Relaxed surfaces of NdCu4Al8 (I4/mmm)

Miller indices refer to the conventional cell with roughly a = 8.8 Å, c = 5.1 Å. A slab's termination, or an adsorbate's site, needn't be the most stable one. Unless it was free, the lattice is the bulk crystal's, which may come from another functional.

A (100) slab with H added as an adsorbate (Al16Cu8HNd2), relaxed in r2SCAN with the first 13 atoms held:
27
Lattice="5.1256 0 0 0 8.7936 0 0 0 22.9887" pbc="T T F"
Al 0 2.404 6.427
Al 0 6.39 6.427
Al 2.563 1.306 6.522
Nd 2.563 4.397 6.459
Al 2.563 7.488 6.522
Al 0 0 7.742
Al 0 4.397 8.458
Cu 1.281 2.198 8.708
Cu 3.844 2.198 8.708
Cu 1.281 6.595 8.708
Cu 3.844 6.595 8.708
Al 2.563 0 8.959
Al 2.563 4.397 9.582
Nd 0 0 10.931
Al 2.563 1.957 10.922
Al 0 3.076 10.896
Al 0 5.718 10.896
Al 2.563 6.837 10.922
Al 2.562 4.397 12.516
Al 2.562 0 13.017
Cu 1.237 2.188 12.993
Cu 3.888 2.188 12.992
Cu 1.237 6.606 12.993
Cu 3.888 6.606 12.992
Al 5.124 4.397 13.41
Al 0 0 14.072
H 5.124 0 15.656

A (100) slab with H added as an adsorbate (Al16Cu8HNd2), relaxed in r2SCAN with the first 13 atoms held:
27
Lattice="5.1256 0 0 0 8.7936 0 0 0 22.9887" pbc="T T F"
Al 0 0 6.584
Al 0 4.397 7.092
Al 2.563 0 7.367
Cu 1.24 2.171 7.461
Cu 3.886 2.171 7.461
Cu 1.24 6.622 7.461
Cu 3.886 6.622 7.461
Al 2.563 4.397 7.97
Nd 0 0 9.582
Al 2.563 1.948 9.582
Al 0 3.072 9.582
Al 0 5.722 9.582
Al 2.563 6.846 9.582
Al 2.562 4.395 10.831
Al 2.574 0.02 11.507
Cu 3.836 6.582 11.721
Cu 1.282 2.219 11.788
Cu 3.846 2.22 11.786
Cu 1.286 6.598 11.798
Al 0.003 4.398 12.07
Al 0.044 0.017 12.729
Al 2.643 7.54 13.936
Al 2.544 1.333 13.983
Nd 2.545 4.434 14.008
Al 5.082 6.402 13.981
Al 5.109 2.417 14.078
H 1.514 6.427 14.95
